Relaxed surfaces of Cu5Sn4 (Pmm2)

Miller indices refer to the conventional cell with roughly a = 4.2 Å, b = 5.2 Å, c = 7.3 Å. A slab's termination, or an adsorbate's site, needn't be the most stable one. Unless it was free, the lattice is the bulk crystal's, which may come from another functional.

A (111) slab (15 Cu and 12 Sn atoms), relaxed in r2SCAN with the first 9 atoms held:
27
Lattice="6.6637 0 0 2.669 8.0205 0 0 0 22.0202" pbc="T T F"
Sn 5.992 2.455 10.122
Sn 7.327 6.534 10.153
Cu 3.642 1.065 10.382
Cu 5.033 5.012 10.403
Sn 3.995 7.45 10.561
Sn 2.66 3.843 10.741
Cu 1.326 1.782 11.61
Cu 6.952 4.374 11.836
Cu 5.673 0.39 11.898
Sn 1.734 3.805 7.012
Sn 3.398 7.901 7.312
Sn 3.908 0.686 7.598
Cu 6.215 2.321 7.569
Cu 7.779 6.389 7.558
Sn 5.527 5.039 7.66
Cu 3.899 3.132 8.479
Cu 3.112 5.618 8.772
Cu 1.702 1.778 8.966
Cu 4.209 2.345 12.525
Cu 5.997 7.648 12.495
Sn 4.587 5.179 13.127
Cu 2.256 3.68 13.344
Cu 3.591 7.789 13.291
Sn 8.14 6.125 13.621
Sn 6.65 2.504 14
Cu 5.081 0.525 14.226
Sn 2.67 1.318 14.539

A (111) slab (15 Cu and 12 Sn atoms), relaxed in r2SCAN with the first 12 atoms held:
27
Lattice="6.6637 0 0 2.669 8.0205 0 0 0 22.0202" pbc="T T F"
Sn 2.67 1.318 6.231
Cu 5.081 0.525 6.544
Sn 6.65 2.504 6.77
Sn 8.14 6.125 7.149
Cu 2.256 3.68 7.426
Cu 3.591 7.789 7.479
Sn 4.587 5.179 7.643
Cu 4.209 2.345 8.246
Cu 5.997 7.648 8.275
Cu 5.673 0.39 8.872
Cu 6.952 4.374 8.934
Cu 1.326 1.782 9.16
Sn 2.637 3.843 10.11
Sn 3.924 7.472 10.301
Cu 3.601 1.068 10.375
Cu 5.022 5.054 10.397
Sn 5.878 2.505 10.561
Sn 7.32 6.533 10.586
Cu 1.639 1.792 11.787
Cu 3.11 5.613 12.067
Cu 3.863 3.127 12.352
Cu 6.17 2.317 13.137
Sn 5.524 5.027 13.125
Sn 3.858 0.668 13.154
Cu 7.755 6.395 13.207
Sn 3.368 7.927 13.496
Sn 1.69 3.792 13.782

A (111) slab with H added as an adsorbate (15 Cu, 1 H and 12 Sn atoms), relaxed in r2SCAN with the first 15 atoms held:
28
Lattice="6.6637 0 0 2.669 8.0205 0 0 0 22.0202" pbc="T T F"
Sn 1.734 3.805 5.762
Sn 3.398 7.901 6.062
Sn 3.908 0.686 6.348
Cu 6.215 2.321 6.319
Cu 7.779 6.389 6.308
Sn 5.527 5.039 6.41
Cu 3.899 3.132 7.229
Cu 3.112 5.618 7.522
Cu 1.702 1.778 7.716
Sn 5.992 2.455 8.872
Sn 7.327 6.534 8.903
Cu 3.642 1.065 9.132
Cu 5.033 5.012 9.153
Sn 3.995 7.45 9.311
Sn 2.66 3.843 9.491
Cu 5.705 0.384 10.586
Cu 1.526 1.745 10.583
Cu 6.904 4.285 10.695
Cu 5.997 7.647 11.196
Cu 4.152 2.22 11.356
Sn 4.599 5.118 11.896
Cu 3.613 7.704 12.005
Cu 2.265 3.667 12.157
Sn 8.158 6.133 12.252
Sn 6.606 2.449 12.773
Cu 5.034 0.445 13.037
Sn 2.594 1.245 13.34
H 7.712 7.079 13.927

A (111) slab with H added as an adsorbate (15 Cu, 1 H and 12 Sn atoms), relaxed in r2SCAN with the first 12 atoms held:
28
Lattice="6.6637 0 0 2.669 8.0205 0 0 0 22.0202" pbc="T T F"
Sn 2.67 1.318 6.231
Cu 5.081 0.525 6.544
Sn 6.65 2.504 6.77
Sn 8.14 6.125 7.149
Cu 2.256 3.68 7.426
Cu 3.591 7.789 7.479
Sn 4.587 5.179 7.643
Cu 4.209 2.345 8.246
Cu 5.997 7.648 8.275
Cu 5.673 0.39 8.872
Cu 6.952 4.374 8.934
Cu 1.326 1.782 9.16
Sn 2.692 3.868 10.029
Sn 3.94 7.495 10.336
Cu 3.574 1.098 10.357
Sn 5.867 2.488 10.523
Cu 5.053 5.06 10.496
Sn 7.301 6.567 10.552
Cu 1.666 1.802 11.849
Cu 3.069 5.655 12.059
Cu 3.904 3.215 12.285
Sn 3.887 0.767 13.143
Cu 6.149 2.394 13.105
Cu 7.686 6.462 13.159
Sn 5.437 5.122 13.294
Sn 3.265 7.976 13.517
Sn 1.623 3.892 13.586
H 2.037 3.757 15.258

A (111) slab with H added as an adsorbate (15 Cu, 1 H and 12 Sn atoms), relaxed in r2SCAN with the first 12 atoms held:
28
Lattice="6.6637 0 0 2.669 8.0205 0 0 0 22.0202" pbc="T T F"
Sn 2.67 1.318 6.231
Cu 5.081 0.525 6.544
Sn 6.65 2.504 6.77
Sn 8.14 6.125 7.149
Cu 2.256 3.68 7.426
Cu 3.591 7.789 7.479
Sn 4.587 5.179 7.643
Cu 4.209 2.345 8.246
Cu 5.997 7.648 8.275
Cu 5.673 0.39 8.872
Cu 6.952 4.374 8.934
Cu 1.326 1.782 9.16
Sn 2.66 3.803 10.085
Sn 3.946 7.484 10.249
Cu 5.023 5.062 10.348
Cu 3.6 1.061 10.378
Sn 5.884 2.496 10.613
Sn 7.328 6.536 10.598
Cu 1.63 1.78 11.789
Cu 3.066 5.648 11.917
Cu 3.812 3.106 12.383
Sn 5.446 5.085 13.052
Sn 3.805 0.634 13.16
Cu 6.164 2.32 13.193
Cu 7.716 6.327 13.219
Sn 3.315 7.862 13.443
Sn 1.706 3.825 13.885
H 6.836 2.73 14.586

A (111) slab with CO added as an adsorbate (1 C, 15 Cu, 1 O and 12 Sn atoms), relaxed in r2SCAN with the first 15 atoms held:
29
Lattice="6.6637 0 0 2.669 8.0205 0 0 0 22.0202" pbc="T T F"
Sn 1.734 3.805 5.762
Sn 3.398 7.901 6.062
Sn 3.908 0.686 6.348
Cu 6.215 2.321 6.319
Cu 7.779 6.389 6.308
Sn 5.527 5.039 6.41
Cu 3.899 3.132 7.229
Cu 3.112 5.618 7.522
Cu 1.702 1.778 7.716
Sn 5.992 2.455 8.872
Sn 7.327 6.534 8.903
Cu 3.642 1.065 9.132
Cu 5.033 5.012 9.153
Sn 3.995 7.45 9.311
Sn 2.66 3.843 9.491
Cu 1.349 1.803 10.446
Cu 5.537 0.467 10.833
Cu 6.842 4.274 10.809
Cu 4.663 2.891 11.062
Cu 5.947 6.825 11.111
Cu 3.697 7.74 11.95
Cu 2.409 3.597 12.085
Sn 8.319 6.05 12.176
Sn 3.227 1.127 12.459
Sn 4.655 5.074 12.555
Sn 6.89 2.401 12.892
Cu 5.564 0.281 13.407
C 7.944 7.95 15.173
O 7.748 7.743 16.275

A (111) slab with CO added as an adsorbate (1 C, 15 Cu, 1 O and 12 Sn atoms), relaxed in r2SCAN with the first 12 atoms held:
29
Lattice="6.6637 0 0 2.669 8.0205 0 0 0 22.0202" pbc="T T F"
Sn 2.67 1.318 6.231
Cu 5.081 0.525 6.544
Sn 6.65 2.504 6.77
Sn 8.14 6.125 7.149
Cu 2.256 3.68 7.426
Cu 3.591 7.789 7.479
Sn 4.587 5.179 7.643
Cu 4.209 2.345 8.246
Cu 5.997 7.648 8.275
Cu 5.673 0.39 8.872
Cu 6.952 4.374 8.934
Cu 1.326 1.782 9.16
Sn 2.662 3.823 10.088
Sn 3.946 7.481 10.266
Cu 3.601 1.078 10.374
Cu 5.04 5.048 10.353
Sn 5.928 2.491 10.644
Sn 7.331 6.53 10.572
Cu 1.645 1.825 11.82
Cu 3.115 5.628 11.933
Cu 3.962 3.15 12.316
Sn 5.56 5.185 13.038
Sn 3.77 0.67 13.138
Cu 7.854 6.507 13.174
Cu 6.284 2.396 13.298
Sn 3.506 7.828 13.476
Sn 1.857 3.957 13.719
C 6.018 2.224 15.12
O 5.853 2.187 16.248

A (111) slab (15 Cu and 12 Sn atoms), relaxed in r2SCAN with the first 15 atoms held:
27
Lattice="6.6637 0 0 2.669 8.0205 0 0 0 22.0202" pbc="T T F"
Sn 1.734 3.805 5.762
Sn 3.398 7.901 6.062
Sn 3.908 0.686 6.348
Cu 6.215 2.321 6.319
Cu 7.779 6.389 6.308
Sn 5.527 5.039 6.41
Cu 3.899 3.132 7.229
Cu 3.112 5.618 7.522
Cu 1.702 1.778 7.716
Sn 5.992 2.455 8.872
Sn 7.327 6.534 8.903
Cu 3.642 1.065 9.132
Cu 5.033 5.012 9.153
Sn 3.995 7.45 9.311
Sn 2.66 3.843 9.491
Cu 5.724 0.371 10.489
Cu 1.545 1.755 10.604
Cu 6.911 4.289 10.7
Cu 4.355 2.441 11.231
Cu 6.001 7.68 11.241
Sn 4.629 5.228 11.904
Cu 2.338 3.732 12.116
Cu 3.579 7.818 12.082
Sn 8.142 6.154 12.289
Cu 5.159 0.576 12.843
Sn 6.736 2.551 12.896
Sn 2.76 1.352 13.276

A (001) slab (10 Cu and 8 Sn atoms), relaxed in r2SCAN with the first 9 atoms held:
18
Lattice="4.2172 0 0 0 5.1594 0 0 0 27.9292" pbc="T T F"
Sn 0 0 5.937
Cu 2.109 1.227 7.361
Cu 2.109 3.933 7.361
Sn 0 2.58 8.161
Cu 0 0 8.59
Sn 2.109 0 9.995
Cu 0 1.341 10.925
Cu 0 3.819 10.925
Sn 2.109 2.58 12.213
Sn 0 0 13.227
Cu 2.109 1.265 14.623
Cu 2.109 3.894 14.623
Sn 0 2.58 15.749
Cu 0 0 15.803
Sn 2.109 0 17.544
Cu 0 1.358 18.153
Cu 0 3.802 18.153
Sn 2.109 2.58 19.345

A (001) slab (10 Cu and 8 Sn atoms), relaxed in r2SCAN with the first 9 atoms held:
18
Lattice="4.2172 0 0 0 5.1594 0 0 0 27.9292" pbc="T T F"
Sn 2.109 2.58 6.071
Cu 0 1.352 7.243
Cu 0 3.807 7.243
Sn 2.109 0 7.887
Cu 0 0 9.637
Sn 0 2.58 9.628
Cu 2.109 1.268 10.792
Cu 2.109 3.891 10.792
Sn 0 0 12.213
Sn 2.109 2.58 13.23
Cu 0 1.349 14.51
Cu 0 3.81 14.51
Sn 2.109 0 15.341
Cu 0 0 16.788
Sn 0 2.58 17.229
Cu 2.109 1.225 18.007
Cu 2.109 3.935 18.007
Sn 0 0 19.438

A (001) slab with H added as an adsorbate (20 Cu, 1 H and 16 Sn atoms), relaxed in r2SCAN with the first 18 atoms held:
37
Lattice="4.2172 5.1594 0 -4.2172 5.1594 0 0 0 27.9292" pbc="T T F"
Sn 0 0 5.937
Sn 0 5.159 5.937
Cu -2.109 3.933 7.361
Cu 2.109 3.933 7.361
Cu -2.109 6.386 7.361
Cu 2.109 6.386 7.361
Sn 0 2.58 8.161
Sn 0 7.739 8.161
Cu 0 0 8.59
Cu 0 5.159 8.59
Sn -2.109 5.159 9.995
Sn 2.109 5.159 9.995
Cu 0 1.341 10.925
Cu 0 3.819 10.925
Cu 0 6.5 10.925
Cu 0 8.978 10.925
Sn -2.109 2.58 12.213
Sn 2.109 2.58 12.213
Sn 0 0 13.209
Sn 0 5.159 13.188
Cu -2.096 3.89 14.62
Cu 2.096 3.89 14.62
Cu -2.096 6.428 14.62
Cu 2.096 6.428 14.62
Cu 0 5.159 15.738
Cu 0 0 15.773
Sn 0 2.561 15.784
Sn 0 7.758 15.784
Sn -2.065 5.159 17.409
Sn 2.065 5.159 17.409
Cu 0 1.276 18.235
Cu 0 3.76 18.166
Cu 0 6.559 18.166
Cu 0 9.043 18.235
H 0 0 19.292
Sn -2.109 2.58 19.316
Sn 2.109 2.58 19.316

A (001) slab with H added as an adsorbate (20 Cu, 1 H and 16 Sn atoms), relaxed in r2SCAN with the first 18 atoms held:
37
Lattice="4.2172 5.1594 0 -4.2172 5.1594 0 0 0 27.9292" pbc="T T F"
Sn -2.109 2.58 6.071
Sn 2.109 2.58 6.071
Cu 0 1.352 7.243
Cu 0 3.807 7.243
Cu 0 6.511 7.243
Cu 0 8.967 7.243
Sn -2.109 5.159 7.887
Sn 2.109 5.159 7.887
Cu 0 0 9.637
Sn 0 2.58 9.628
Cu 0 5.159 9.637
Sn 0 7.739 9.628
Cu -2.109 3.891 10.792
Cu 2.109 3.891 10.792
Cu -2.109 6.428 10.792
Cu 2.109 6.428 10.792
Sn 0 0 12.213
Sn 0 5.159 12.213
Sn -2.091 7.736 13.22
Sn 2.104 7.731 13.215
Cu 0.011 1.338 14.486
Cu 0.014 3.8 14.48
Cu 0.006 6.508 14.51
Cu -0.01 8.963 14.525
Sn -2.111 5.149 15.305
Sn 2.123 5.172 15.353
Cu 0.004 5.131 16.769
Cu 0.009 10.276 16.857
Sn 0.03 2.55 17.023
Sn -0.011 7.681 17.16
Cu -2.08 3.909 17.861
Cu 2.091 3.895 17.961
Cu -2.15 6.343 17.997
Cu 2.138 6.429 18.11
Sn -0.013 5.108 19.395
Sn 4.092 5.013 19.543
H 2.99 6.646 19.504

A (001) slab with H added as an adsorbate (20 Cu, 1 H and 16 Sn atoms), relaxed in r2SCAN with the first 18 atoms held:
37
Lattice="4.2172 5.1594 0 -4.2172 5.1594 0 0 0 27.9292" pbc="T T F"
Sn -2.109 2.58 6.071
Sn 2.109 2.58 6.071
Cu 0 1.352 7.243
Cu 0 3.807 7.243
Cu 0 6.511 7.243
Cu 0 8.967 7.243
Sn -2.109 5.159 7.887
Sn 2.109 5.159 7.887
Cu 0 0 9.637
Sn 0 2.58 9.628
Cu 0 5.159 9.637
Sn 0 7.739 9.628
Cu -2.109 3.891 10.792
Cu 2.109 3.891 10.792
Cu -2.109 6.428 10.792
Cu 2.109 6.428 10.792
Sn 0 0 12.213
Sn 0 5.159 12.213
Sn -2.108 7.739 13.226
Sn 2.104 7.739 13.209
Cu -0.035 1.343 14.492
Cu -0.035 3.816 14.492
Cu 0.03 6.505 14.503
Cu 0.03 8.974 14.503
Sn 2.106 5.11 15.344
Sn -2.111 5.209 15.344
Cu -0.002 5.161 16.838
Cu 4.216 5.158 16.838
Sn -0.098 2.58 17.03
Sn 0.093 7.739 17.064
Cu 2.101 3.86 18.048
Cu -2.102 3.986 18.036
Cu 2.116 6.332 18.036
Cu -2.117 6.459 18.048
H 2.03 2.58 19.066
Sn 0.006 5.169 19.464
Sn 0.006 10.309 19.464

A (001) slab with H added as an adsorbate (20 Cu, 1 H and 16 Sn atoms), relaxed in r2SCAN with the first 18 atoms held:
37
Lattice="4.2172 5.1594 0 -4.2172 5.1594 0 0 0 27.9292" pbc="T T F"
Sn 0 0 5.937
Sn 0 5.159 5.937
Cu -2.109 3.933 7.361
Cu 2.109 3.933 7.361
Cu -2.109 6.386 7.361
Cu 2.109 6.386 7.361
Sn 0 2.58 8.161
Sn 0 7.739 8.161
Cu 0 0 8.59
Cu 0 5.159 8.59
Sn -2.109 5.159 9.995
Sn 2.109 5.159 9.995
Cu 0 1.341 10.925
Cu 0 3.819 10.925
Cu 0 6.5 10.925
Cu 0 8.978 10.925
Sn -2.109 2.58 12.213
Sn 2.109 2.58 12.213
Sn 0 0 13.233
Sn 0 5.159 13.233
Cu -2.109 3.903 14.574
Cu 2.109 3.889 14.646
Cu -2.109 6.43 14.646
Cu 2.109 6.416 14.574
Sn -0.032 2.58 15.675
Sn 0.032 7.739 15.675
Cu 0 0 15.828
Cu 0 5.159 15.828
Sn -2.109 5.097 17.527
Sn 2.109 5.222 17.527
Cu 0.005 1.361 18.125
Cu 0.005 3.799 18.125
Cu -0.005 6.52 18.125
Cu -0.005 8.958 18.125
Sn 2.109 2.58 19.151
Sn -2.109 2.58 19.375
H 2.109 2.58 20.873

A (001) slab with CO added as an adsorbate (1 C, 20 Cu, 1 O and 16 Sn atoms), relaxed in r2SCAN with the first 18 atoms held:
38
Lattice="4.2172 5.1594 0 -4.2172 5.1594 0 0 0 27.9292" pbc="T T F"
Sn -2.109 2.58 6.071
Sn 2.109 2.58 6.071
Cu 0 1.352 7.243
Cu 0 3.807 7.243
Cu 0 6.511 7.243
Cu 0 8.967 7.243
Sn -2.109 5.159 7.887
Sn 2.109 5.159 7.887
Cu 0 0 9.637
Sn 0 2.58 9.628
Cu 0 5.159 9.637
Sn 0 7.739 9.628
Cu -2.109 3.891 10.792
Cu 2.109 3.891 10.792
Cu -2.109 6.428 10.792
Cu 2.109 6.428 10.792
Sn 0 0 12.213
Sn 0 5.159 12.213
Sn -2.109 2.609 13.207
Sn 2.109 2.589 13.222
Cu -0.003 1.369 14.495
Cu 0.004 3.826 14.515
Cu 0.003 6.528 14.495
Cu -0.004 8.986 14.515
Sn -2.109 5.196 15.303
Sn 2.109 5.194 15.328
Cu -4.171 5.169 16.821
Cu -0.046 5.169 16.821
Sn 0.011 2.625 17.086
Sn -0.011 7.784 17.086
Cu 2.109 6.415 17.83
Cu -2.109 6.411 17.948
Cu 2.109 3.972 17.985
Cu -2.109 3.889 18.322
Sn -0.103 0.336 19.433
Sn 0.103 5.496 19.433
C -2.109 3.45 20.141
O -2.109 3.142 21.243

A (001) slab with CO added as an adsorbate (1 C, 20 Cu, 1 O and 16 Sn atoms), relaxed in r2SCAN with the first 18 atoms held:
38
Lattice="4.2172 5.1594 0 -4.2172 5.1594 0 0 0 27.9292" pbc="T T F"
Sn 0 0 5.937
Sn 0 5.159 5.937
Cu -2.109 3.933 7.361
Cu 2.109 3.933 7.361
Cu -2.109 6.386 7.361
Cu 2.109 6.386 7.361
Sn 0 2.58 8.161
Sn 0 7.739 8.161
Cu 0 0 8.59
Cu 0 5.159 8.59
Sn -2.109 5.159 9.995
Sn 2.109 5.159 9.995
Cu 0 1.341 10.925
Cu 0 3.819 10.925
Cu 0 6.5 10.925
Cu 0 8.978 10.925
Sn -2.109 2.58 12.213
Sn 2.109 2.58 12.213
Sn 0 0.036 13.182
Sn 0 5.171 13.219
Cu -2.084 3.94 14.576
Cu 2.084 3.94 14.576
Cu -2.129 6.465 14.655
Cu 2.129 6.465 14.655
Sn 0 7.804 15.649
Cu 0 0.072 15.727
Sn 0 2.626 15.828
Cu 0 5.203 15.795
Sn -2.126 5.384 17.448
Sn 2.126 5.384 17.448
Cu 0 9.119 17.959
Cu 0 3.919 18.129
Cu 0 6.659 18.111
Cu 0 1.451 18.652
Sn -2.226 2.852 19.309
Sn 2.226 2.852 19.309
C 0 0.801 20.412
O 0 0.484 21.506

A (001) slab with CO added as an adsorbate (1 C, 20 Cu, 1 O and 16 Sn atoms), relaxed in r2SCAN with the first 18 atoms held:
38
Lattice="4.2172 5.1594 0 -4.2172 5.1594 0 0 0 27.9292" pbc="T T F"
Sn -2.109 2.58 6.071
Sn 2.109 2.58 6.071
Cu 0 1.352 7.243
Cu 0 3.807 7.243
Cu 0 6.511 7.243
Cu 0 8.967 7.243
Sn -2.109 5.159 7.887
Sn 2.109 5.159 7.887
Cu 0 0 9.637
Sn 0 2.58 9.628
Cu 0 5.159 9.637
Sn 0 7.739 9.628
Cu -2.109 3.891 10.792
Cu 2.109 3.891 10.792
Cu -2.109 6.428 10.792
Cu 2.109 6.428 10.792
Sn 0 0 12.213
Sn 0 5.159 12.213
Sn -2.091 2.604 13.177
Sn 2.078 2.608 13.181
Cu -0.034 6.539 14.375
Cu -0.002 3.811 14.451
Cu 0.031 9.089 14.53
Cu 0.01 1.326 14.558
Sn 1.966 5.196 15.548
Sn -1.941 5.125 15.677
Sn -0.05 7.624 16.726
Cu -0.009 0.083 16.878
Sn -0.062 2.816 16.977
Cu 2.209 3.945 18.02
Cu -2.235 6.539 17.998
Cu 2.025 6.479 18.025
Cu -2.308 3.941 18.302
Cu -0.037 5.125 18.543
Sn -0.164 0.325 19.541
Sn -0.131 7.585 19.67
C -1.115 4.162 19.895
O -1 3.912 21.016

A (001) slab (20 Cu and 16 Sn atoms), relaxed in r2SCAN with the first 18 atoms held:
36
Lattice="4.2172 5.1594 0 -4.2172 5.1594 0 0 0 27.9292" pbc="T T F"
Sn -2.109 2.58 6.071
Sn 2.109 2.58 6.071
Cu 0 1.352 7.243
Cu 0 3.807 7.243
Cu 0 6.511 7.243
Cu 0 8.967 7.243
Sn -2.109 5.159 7.887
Sn 2.109 5.159 7.887
Cu 0 0 9.637
Sn 0 2.58 9.628
Cu 0 5.159 9.637
Sn 0 7.739 9.628
Cu -2.109 3.891 10.792
Cu 2.109 3.891 10.792
Cu -2.109 6.428 10.792
Cu 2.109 6.428 10.792
Sn 0 0 12.213
Sn 0 5.159 12.213
Sn -2.109 2.579 13.224
Sn -2.109 7.737 13.223
Cu 0 1.351 14.502
Cu 0.001 3.801 14.501
Cu 0 6.51 14.502
Cu -0.001 8.961 14.501
Sn -2.109 5.158 15.306
Sn 2.109 5.158 15.306
Cu 0 5.146 16.769
Cu 0 10.306 16.769
Sn 0.001 2.568 17.188
Sn -0.001 7.727 17.188
Cu -2.109 3.922 17.988
Cu 2.109 3.925 17.981
Cu -2.109 6.372 17.987
Cu 2.109 6.375 17.984
Sn 0 5.15 19.415
Sn 0 10.309 19.415
